Relaxed surfaces of V5Mo2Pd2N6 (P3m1)

Miller indices refer to the conventional cell with roughly a = 2.8 Å, c = 22.8 Å. A slab's termination, or an adsorbate's site, needn't be the most stable one. Unless it was free, the lattice is the bulk crystal's, which may come from another functional.

A (0001) slab (2 Mo, 6 N, 2 Pd and 5 V atoms), relaxed in RPBE with the first 11 atoms held:
15
Lattice="2.7881 0 0 -1.394 2.4145 0 0 0 35.247" pbc="T T F"
N 0 1.61 10.941
V 0 0 12.283
N 0 1.61 13.594
V 0 0 14.934
N 0 1.61 16.255
V 0 0 17.584
N 0 1.61 18.91
V 0 0 20.234
N 0 1.61 21.571
V 0 0 22.886
N 0 1.61 24.218
Pd 0 1.61 7.286
Mo 0 0 9.52
Mo 0 0 25.648
Pd 1.394 0.805 27.937

A (0001) slab with H added as an adsorbate (1 H, 8 Mo, 24 N, 8 Pd and 20 V atoms), relaxed in RPBE with the first 52 atoms held:
61
Lattice="5.5761 0 0 -2.7881 4.8291 0 0 0 35.247" pbc="T T F"
Pd 1.394 0.805 6.06
Pd 4.182 0.805 6.06
Pd 0 3.219 6.06
Pd 2.788 3.219 6.06
Mo 0 0 8.349
Mo 2.788 0 8.349
Mo -1.394 2.415 8.349
Mo 1.394 2.415 8.349
N 0 1.61 9.779
N 2.788 1.61 9.779
N -1.394 4.024 9.779
N 1.394 4.024 9.779
V 0 0 11.111
V 2.788 0 11.111
V -1.394 2.415 11.111
V 1.394 2.415 11.111
N 0 1.61 12.426
N 2.788 1.61 12.426
N -1.394 4.024 12.426
N 1.394 4.024 12.426
V 0 0 13.763
V 2.788 0 13.763
V -1.394 2.415 13.763
V 1.394 2.415 13.763
N 0 1.61 15.087
N 2.788 1.61 15.087
N -1.394 4.024 15.087
N 1.394 4.024 15.087
V 0 0 16.413
V 2.788 0 16.413
V -1.394 2.415 16.413
V 1.394 2.415 16.413
N 0 1.61 17.742
N 2.788 1.61 17.742
N -1.394 4.024 17.742
N 1.394 4.024 17.742
V 0 0 19.063
V 2.788 0 19.063
V -1.394 2.415 19.063
V 1.394 2.415 19.063
N 0 1.61 20.403
N 2.788 1.61 20.403
N -1.394 4.024 20.403
N 1.394 4.024 20.403
V 0 0 21.714
V 2.788 0 21.714
V -1.394 2.415 21.714
V 1.394 2.415 21.714
N 0 1.61 23.056
N 2.788 1.61 23.056
N -1.394 4.024 23.056
N 1.394 4.024 23.056
Mo 0 0 24.48
Mo 2.788 0.002 24.469
Mo 1.396 2.413 24.469
Mo 4.18 2.413 24.469
Pd 0 1.609 26.741
Pd 2.788 1.61 26.681
Pd -1.395 4.025 26.741
Pd 1.395 4.025 26.741
H 0 0 27.673

A (0001) slab with H added as an adsorbate (1 H, 8 Mo, 24 N, 8 Pd and 20 V atoms), relaxed in RPBE with the first 52 atoms held:
61
Lattice="5.5761 0 0 -2.7881 4.8291 0 0 0 35.247" pbc="T T F"
Pd 1.394 0.805 6.06
Pd 4.182 0.805 6.06
Pd 0 3.219 6.06
Pd 2.788 3.219 6.06
Mo 0 0 8.349
Mo 2.788 0 8.349
Mo -1.394 2.415 8.349
Mo 1.394 2.415 8.349
N 0 1.61 9.779
N 2.788 1.61 9.779
N -1.394 4.024 9.779
N 1.394 4.024 9.779
V 0 0 11.111
V 2.788 0 11.111
V -1.394 2.415 11.111
V 1.394 2.415 11.111
N 0 1.61 12.426
N 2.788 1.61 12.426
N -1.394 4.024 12.426
N 1.394 4.024 12.426
V 0 0 13.763
V 2.788 0 13.763
V -1.394 2.415 13.763
V 1.394 2.415 13.763
N 0 1.61 15.087
N 2.788 1.61 15.087
N -1.394 4.024 15.087
N 1.394 4.024 15.087
V 0 0 16.413
V 2.788 0 16.413
V -1.394 2.415 16.413
V 1.394 2.415 16.413
N 0 1.61 17.742
N 2.788 1.61 17.742
N -1.394 4.024 17.742
N 1.394 4.024 17.742
V 0 0 19.063
V 2.788 0 19.063
V -1.394 2.415 19.063
V 1.394 2.415 19.063
N 0 1.61 20.403
N 2.788 1.61 20.403
N -1.394 4.024 20.403
N 1.394 4.024 20.403
V 0 0 21.714
V 2.788 0 21.714
V -1.394 2.415 21.714
V 1.394 2.415 21.714
N 0 1.61 23.056
N 2.788 1.61 23.056
N -1.394 4.024 23.056
N 1.394 4.024 23.056
Mo 2.789 0 24.475
Mo 5.576 0 24.475
Mo -1.394 2.415 24.456
Mo 1.394 2.415 24.475
Pd 0.006 1.606 26.722
Pd 2.782 1.606 26.722
Pd -1.394 4.031 26.722
Pd 1.394 4.024 26.691
H 1.394 0.805 27.683

A (0001) slab with H added as an adsorbate (1 H, 8 Mo, 24 N, 8 Pd and 20 V atoms), relaxed in RPBE with the first 52 atoms held:
61
Lattice="5.5761 0 0 -2.7881 4.8291 0 0 0 35.247" pbc="T T F"
Pd 0 1.61 6.036
Pd 2.788 1.61 6.036
Pd -1.394 4.024 6.036
Pd 1.394 4.024 6.036
Mo 0 0 8.27
Mo 2.788 0 8.27
Mo -1.394 2.415 8.27
Mo 1.394 2.415 8.27
N 0 1.61 9.691
N 2.788 1.61 9.691
N -1.394 4.024 9.691
N 1.394 4.024 9.691
V 0 0 11.033
V 2.788 0 11.033
V -1.394 2.415 11.033
V 1.394 2.415 11.033
N 0 1.61 12.344
N 2.788 1.61 12.344
N -1.394 4.024 12.344
N 1.394 4.024 12.344
V 0 0 13.684
V 2.788 0 13.684
V -1.394 2.415 13.684
V 1.394 2.415 13.684
N 0 1.61 15.005
N 2.788 1.61 15.005
N -1.394 4.024 15.005
N 1.394 4.024 15.005
V 0 0 16.334
V 2.788 0 16.334
V -1.394 2.415 16.334
V 1.394 2.415 16.334
N 0 1.61 17.66
N 2.788 1.61 17.66
N -1.394 4.024 17.66
N 1.394 4.024 17.66
V 0 0 18.984
V 2.788 0 18.984
V -1.394 2.415 18.984
V 1.394 2.415 18.984
N 0 1.61 20.321
N 2.788 1.61 20.321
N -1.394 4.024 20.321
N 1.394 4.024 20.321
V 0 0 21.636
V 2.788 0 21.636
V -1.394 2.415 21.636
V 1.394 2.415 21.636
N 0 1.61 22.968
N 2.788 1.61 22.968
N -1.394 4.024 22.968
N 1.394 4.024 22.968
Mo 2.79 0.001 24.401
Mo 5.575 0.001 24.401
Mo 1.394 2.415 24.371
Mo 4.182 2.413 24.401
Pd 1.394 0.817 26.719
Pd 4.182 0.805 26.686
Pd 0.011 3.213 26.719
Pd 2.778 3.213 26.719
H -1.394 4.024 27.581

A (0001) slab with H added as an adsorbate (1 H, 8 Mo, 24 N, 8 Pd and 20 V atoms), relaxed in RPBE with the first 52 atoms held:
61
Lattice="5.5761 0 0 -2.7881 4.8291 0 0 0 35.247" pbc="T T F"
Pd 1.394 0.805 6.06
Pd 4.182 0.805 6.06
Pd 0 3.219 6.06
Pd 2.788 3.219 6.06
Mo 0 0 8.349
Mo 2.788 0 8.349
Mo -1.394 2.415 8.349
Mo 1.394 2.415 8.349
N 0 1.61 9.779
N 2.788 1.61 9.779
N -1.394 4.024 9.779
N 1.394 4.024 9.779
V 0 0 11.111
V 2.788 0 11.111
V -1.394 2.415 11.111
V 1.394 2.415 11.111
N 0 1.61 12.426
N 2.788 1.61 12.426
N -1.394 4.024 12.426
N 1.394 4.024 12.426
V 0 0 13.763
V 2.788 0 13.763
V -1.394 2.415 13.763
V 1.394 2.415 13.763
N 0 1.61 15.087
N 2.788 1.61 15.087
N -1.394 4.024 15.087
N 1.394 4.024 15.087
V 0 0 16.413
V 2.788 0 16.413
V -1.394 2.415 16.413
V 1.394 2.415 16.413
N 0 1.61 17.742
N 2.788 1.61 17.742
N -1.394 4.024 17.742
N 1.394 4.024 17.742
V 0 0 19.063
V 2.788 0 19.063
V -1.394 2.415 19.063
V 1.394 2.415 19.063
N 0 1.61 20.403
N 2.788 1.61 20.403
N -1.394 4.024 20.403
N 1.394 4.024 20.403
V 0 0 21.714
V 2.788 0 21.714
V -1.394 2.415 21.714
V 1.394 2.415 21.714
N 0 1.61 23.056
N 2.788 1.61 23.056
N -1.394 4.024 23.056
N 1.394 4.024 23.056
Mo 2.788 0 24.481
Mo 1.412 2.425 24.469
Mo 4.164 2.425 24.469
Mo 2.788 4.808 24.469
Pd 0.016 1.601 26.69
Pd 2.794 1.606 26.7
Pd -1.388 4.021 26.7
Pd 1.396 4.023 26.701
H 0.133 1.533 28.287
